Relaxed crystal structures

Fe5SiO8 (R3m), relaxed in r2SCAN+U:
{"group": "R3m", "cell": {"a": 5.91, "c": 14.414}, "sites": [["Si", "3a", 0, 0, 0], ["Fe", "3a", 0, 0, 0.2539], ["Fe", "3a", 0, 0, 0.6264], ["Fe", "9b", 0.8322, 0.1678, 0.7937], ["O", "3a", 0, 0, 0.8842], ["O", "3a", 0, 0, 0.3835], ["O", "9b", 0.1798, 0.8202, 0.7046], ["O", "9b", 0.8407, 0.1593, 0.5475]]}
